Relaxed surfaces of KAg6Se4 (I4/mmm)

Miller indices refer to the conventional cell with roughly a = 4.4 Å, c = 27.2 Å. A slab's termination, or an adsorbate's site, needn't be the most stable one. Unless it was free, the lattice is the bulk crystal's, which may come from another functional.

A (001) slab with O added as an adsorbate (12 Ag, 2 K, 1 O and 8 Se atoms), relaxed in r2SCAN with the first 15 atoms held:
23
Lattice="6.0989 0 0 0 6.0989 0 0 0 29.3686" pbc="T T F"
K 0 0 7.082
Se 3.049 0 8.337
Se 0 3.049 8.337
Ag 1.525 1.525 9.892
Ag 4.574 1.525 9.892
Ag 1.525 4.574 9.892
Ag 4.574 4.574 9.892
Se 0 0 11.738
Se 3.049 3.049 11.738
Ag 1.525 1.525 13.434
Ag 4.574 1.525 13.434
Ag 1.525 4.574 13.434
Ag 4.574 4.574 13.434
Se 3.049 0 15.131
Se 0 3.049 15.131
Ag 1.612 1.6 16.94
Ag 4.487 1.6 16.94
Ag 1.612 4.499 16.94
Ag 4.487 4.499 16.94
Se 0 0 18.285
Se 3.049 3.049 18.639
O 0 0 20.003
K 0 3.049 20.051

A (001) slab with O added as an adsorbate (12 Ag, 2 K, 1 O and 8 Se atoms), relaxed in r2SCAN with the first 15 atoms held:
23
Lattice="6.0989 0 0 0 6.0989 0 0 0 29.3686" pbc="T T F"
K 0 0 7.082
Se 3.049 0 8.337
Se 0 3.049 8.337
Ag 1.525 1.525 9.892
Ag 4.574 1.525 9.892
Ag 1.525 4.574 9.892
Ag 4.574 4.574 9.892
Se 0 0 11.738
Se 3.049 3.049 11.738
Ag 1.525 1.525 13.434
Ag 4.574 1.525 13.434
Ag 1.525 4.574 13.434
Ag 4.574 4.574 13.434
Se 3.049 0 15.131
Se 0 3.049 15.131
Ag 1.436 4.027 17.091
Ag 4.957 2.033 17.243
Ag 4.163 4.885 17.212
Ag 2.247 1.204 17.332
Se 0.137 6.075 18.342
Se 3.159 3.096 18.883
O 0.108 5.965 20.062
K 0.117 3.241 20.292

A (001) slab with OH added as an adsorbate (12 Ag, 1 H, 2 K, 1 O and 8 Se atoms), relaxed in r2SCAN with the first 15 atoms held:
24
Lattice="6.0989 0 0 0 6.0989 0 0 0 29.3686" pbc="T T F"
K 0 0 7.082
Se 3.049 0 8.337
Se 0 3.049 8.337
Ag 1.525 1.525 9.892
Ag 4.574 1.525 9.892
Ag 1.525 4.574 9.892
Ag 4.574 4.574 9.892
Se 0 0 11.738
Se 3.049 3.049 11.738
Ag 1.525 1.525 13.434
Ag 4.574 1.525 13.434
Ag 1.525 4.574 13.434
Ag 4.574 4.574 13.434
Se 3.049 0 15.131
Se 0 3.049 15.131
Ag 4.081 3.848 16.64
Ag 0.906 4.893 16.705
Ag 4.783 0.735 16.935
Ag 1.915 1.914 16.921
Se 0.535 0.372 18.667
Se 2.779 3.687 18.854
H 2.955 1.465 19.586
K 5.83 3.358 19.828
O 3.473 2.238 19.866

A (001) slab with OH added as an adsorbate (12 Ag, 1 H, 2 K, 1 O and 8 Se atoms), relaxed in r2SCAN with the first 15 atoms held:
24
Lattice="6.0989 0 0 0 6.0989 0 0 0 29.3686" pbc="T T F"
K 0 0 7.082
Se 3.049 0 8.337
Se 0 3.049 8.337
Ag 1.525 1.525 9.892
Ag 4.574 1.525 9.892
Ag 1.525 4.574 9.892
Ag 4.574 4.574 9.892
Se 0 0 11.738
Se 3.049 3.049 11.738
Ag 1.525 1.525 13.434
Ag 4.574 1.525 13.434
Ag 1.525 4.574 13.434
Ag 4.574 4.574 13.434
Se 3.049 0 15.131
Se 0 3.049 15.131
Ag 4.272 1.623 16.816
Ag 4.272 4.476 16.816
Ag 1.313 1.547 17.04
Ag 1.313 4.552 17.04
Se 5.912 0 18.57
Se 2.959 3.049 18.632
H 1.76 0 19.903
K 6.044 3.049 19.966
O 0.842 0 20.21

A (001) slab (12 Ag, 2 K and 8 Se atoms), relaxed in r2SCAN with the first 15 atoms held:
22
Lattice="6.0989 0 0 0 6.0989 0 0 0 29.3686" pbc="T T F"
K 0 0 7.082
Se 3.049 0 8.337
Se 0 3.049 8.337
Ag 1.525 1.525 9.892
Ag 4.574 1.525 9.892
Ag 1.525 4.574 9.892
Ag 4.574 4.574 9.892
Se 0 0 11.738
Se 3.049 3.049 11.738
Ag 1.525 1.525 13.434
Ag 4.574 1.525 13.434
Ag 1.525 4.574 13.434
Ag 4.574 4.574 13.434
Se 3.049 0 15.131
Se 0 3.049 15.131
Ag 1.56 1.496 16.99
Ag 4.559 1.522 16.969
Ag 1.536 4.597 16.979
Ag 4.554 4.601 16.979
Se 6.093 0.017 18.533
Se 3.049 3.061 18.535
K 0 3.072 19.783
